Relaxed structures from a DFT study of Sn on Si's site next to interstitial Li in Si (Fd-3m)

They can include metastable forms, forms that only their symmetry keeps from distorting, and reference structures, such as a clean host or a free molecule. Many lattices were held, and may come from another functional. Learned potentials proposed many of the starting structures, and made any amorphous part.

A supercell with the defect (1 Li, 215 Si and 1 Sn atoms, charge +1), relaxed in r2SCAN:
217
Lattice="16.3327 0 0 0 0 16.3327 0 -16.3327 0" pbc="T T T"
Si 11.562 -15.654 0.679
Si 6.134 -15.643 0.69
Si 3.431 -12.904 0.689
Si 8.847 -12.927 0.683
Si 14.283 -12.919 0.673
Si 0.681 -10.205 0.683
Si 6.131 -10.201 0.685
Si 11.566 -10.206 0.681
Si 3.404 -7.49 0.682
Si 8.841 -7.498 0.683
Si 14.289 -7.489 0.684
Si 0.672 -4.771 0.686
Si 6.139 -4.779 0.676
Si 11.54 -4.792 0.685
Si 3.46 -2.088 0.727
Si 8.847 -2.044 0.683
Si 0.742 -15.523 0.81
Si 14.171 -2.161 0.8
Si 4.772 -14.285 2.047
Si 10.207 -14.29 2.043
Si 2.043 -11.562 2.044
Si 7.487 -11.567 2.043
Si 12.926 -11.565 2.044
Si 4.765 -8.847 2.044
Si 10.208 -8.849 2.044
Si 15.651 -8.847 2.044
Si 2.042 -6.13 2.042
Si 7.491 -6.133 2.047
Si 12.926 -6.131 2.045
Si 10.203 -3.407 2.046
Si 7.491 -0.681 2.044
Si 15.622 -14.233 2.101
Si 4.805 -3.443 2.082
Si 15.647 -3.442 2.08
Si 2.075 -0.681 2.088
Si 12.887 -0.683 2.079
Si 8.847 -15.651 3.407
Si 14.282 -15.662 3.415
Si 3.431 -15.645 3.429
Si 0.685 -12.9 3.434
Si 6.13 -12.925 3.409
Si 11.568 -12.93 3.403
Si 3.405 -10.206 3.406
Si 8.847 -10.209 3.405
Si 14.289 -10.206 3.406
Si 0.679 -7.489 3.407
Si 6.125 -7.489 3.406
Si 11.566 -7.49 3.406
Si 3.395 -4.777 3.416
Si 8.845 -4.768 3.407
Si 14.285 -4.793 3.431
Si 0.673 -2.047 3.41
Si 6.139 -2.037 3.418
Si 11.54 -2.047 3.431
Si 2.043 -14.289 4.771
Si 7.487 -14.289 4.766
Si 12.926 -14.289 4.768
Si 4.765 -11.567 4.765
Si 10.208 -11.569 4.764
Si 15.649 -11.551 4.781
Si 2.043 -8.847 4.765
Si 7.487 -8.848 4.765
Si 12.928 -8.848 4.766
Si 4.767 -6.131 4.77
Si 10.208 -6.127 4.766
Si 15.652 -6.142 4.78
Si 2.042 -3.403 4.769
Si 7.491 -3.408 4.773
Si 12.926 -3.406 4.77
Si 4.776 -0.683 4.781
Si 10.192 -0.68 4.781
Si 15.652 -0.681 4.772
Si 0.681 -15.651 6.129
Si 11.566 -15.653 6.128
Si 6.131 -15.649 6.131
Si 3.405 -12.927 6.127
Si 8.848 -12.929 6.125
Si 14.289 -12.928 6.128
Si 0.682 -10.201 6.133
Si 6.125 -10.208 6.126
Si 11.567 -10.209 6.125
Si 3.403 -7.489 6.128
Si 8.846 -7.487 6.126
Si 14.287 -7.494 6.133
Si 0.679 -4.768 6.128
Si 6.125 -4.767 6.128
Si 11.566 -4.768 6.129
Si 3.404 -2.044 6.129
Si 8.841 -2.045 6.136
Si 14.289 -2.045 6.128
Si 4.765 -14.288 7.485
Si 10.208 -14.288 7.484
Si 15.651 -14.289 7.486
Si 2.043 -11.567 7.486
Si 7.487 -11.567 7.484
Si 12.928 -11.567 7.485
Si 4.766 -8.847 7.486
Si 10.208 -8.847 7.486
Si 15.651 -8.847 7.486
Si 2.043 -6.126 7.486
Si 7.487 -6.126 7.486
Si 12.928 -6.127 7.486
Si 4.765 -3.406 7.486
Si 10.208 -3.406 7.488
Si 15.651 -3.405 7.486
Si 2.043 -0.68 7.486
Si 7.484 -0.681 7.486
Si 12.929 -0.68 7.486
Si 3.404 -15.651 8.843
Si 8.842 -15.651 8.836
Si 14.289 -15.65 8.845
Si 0.679 -12.927 8.844
Si 6.125 -12.928 8.844
Si 11.566 -12.927 8.844
Si 3.403 -10.206 8.844
Si 8.847 -10.207 8.846
Si 14.288 -10.201 8.84
Si 0.682 -7.494 8.839
Si 6.125 -7.487 8.846
Si 11.567 -7.486 8.848
Si 3.405 -4.767 8.845
Si 8.847 -4.766 8.848
Si 14.289 -4.767 8.845
Si 0.681 -2.044 8.844
Si 6.131 -2.046 8.84
Si 11.566 -2.043 8.844
Si 2.043 -14.29 10.202
Si 7.492 -14.285 10.198
Si 12.927 -14.288 10.202
Si 4.768 -11.562 10.201
Si 10.209 -11.566 10.205
Si 15.653 -11.553 10.192
Si 2.043 -8.847 10.206
Si 7.487 -8.845 10.206
Si 12.928 -8.846 10.206
Si 4.765 -6.127 10.206
Si 10.208 -6.125 10.208
Si 15.649 -6.143 10.19
Si 2.043 -3.405 10.201
Si 7.487 -3.405 10.205
Si 12.926 -3.405 10.203
Si 4.777 -0.679 10.19
Si 10.192 -0.681 10.19
Si 15.653 -0.681 10.2
Si 11.541 -15.649 11.541
Si 14.286 -12.903 11.542
Si 0.685 -4.795 11.539
Si 3.431 -2.05 11.543
Si 6.14 -15.658 11.553
Si 0.673 -15.648 11.562
Si 3.397 -12.917 11.556
Si 8.846 -12.926 11.565
Si 0.679 -10.206 11.566
Si 6.125 -10.205 11.566
Si 11.566 -10.205 11.566
Si 3.405 -7.488 11.566
Si 8.848 -7.486 11.567
Si 14.289 -7.489 11.567
Si 6.13 -4.77 11.564
Si 11.568 -4.765 11.569
Si 8.847 -2.044 11.566
Si 14.283 -2.034 11.558
Si 10.203 -14.286 12.925
Si 15.649 -14.253 12.892
Si 4.808 -14.249 12.888
Si 2.043 -11.563 12.929
Si 7.492 -11.559 12.924
Si 12.927 -11.563 12.927
Si 4.765 -8.846 12.927
Si 10.208 -8.845 12.927
Si 15.652 -8.847 12.928
Si 2.043 -6.132 12.928
Si 7.487 -6.127 12.928
Si 12.926 -6.129 12.928
Si 15.622 -3.462 12.872
Si 4.772 -3.409 12.924
Si 10.207 -3.404 12.929
Si 2.076 -0.679 12.883
Si 7.492 -0.679 12.927
Si 12.888 -0.678 12.893
Si 3.462 -15.605 14.244
Si 14.174 -15.536 14.175
Si 0.742 -2.171 14.161
Si 8.848 -15.65 14.289
Si 0.674 -12.923 14.287
Si 6.14 -12.914 14.297
Si 11.541 -12.902 14.288
Si 3.404 -10.204 14.29
Si 8.842 -10.197 14.289
Si 14.289 -10.206 14.289
Si 0.681 -7.49 14.29
Si 6.131 -7.493 14.288
Si 11.566 -7.489 14.292
Si 3.431 -4.79 14.283
Si 8.847 -4.768 14.289
Si 14.282 -4.776 14.301
Si 6.134 -2.051 14.282
Si 11.562 -2.04 14.293
Si 12.888 -14.254 15.65
Si 7.492 -14.288 15.651
Si 2.077 -14.245 15.651
Si 4.777 -11.551 15.65
Si 10.192 -11.552 15.653
Si 15.653 -11.561 15.652
Si 2.043 -8.847 15.652
Si 7.484 -8.847 15.652
Si 12.929 -8.847 15.652
Si 4.777 -6.142 15.654
Si 10.192 -6.142 15.651
Si 15.652 -6.133 15.652
Si 2.075 -3.45 15.652
Si 7.491 -3.405 15.653
Si 12.887 -3.44 15.654
Li 2.039 -0.68 15.652
Si 4.792 -0.68 15.652
Si 10.202 -0.68 15.652
Sn 15.587 -0.682 15.654
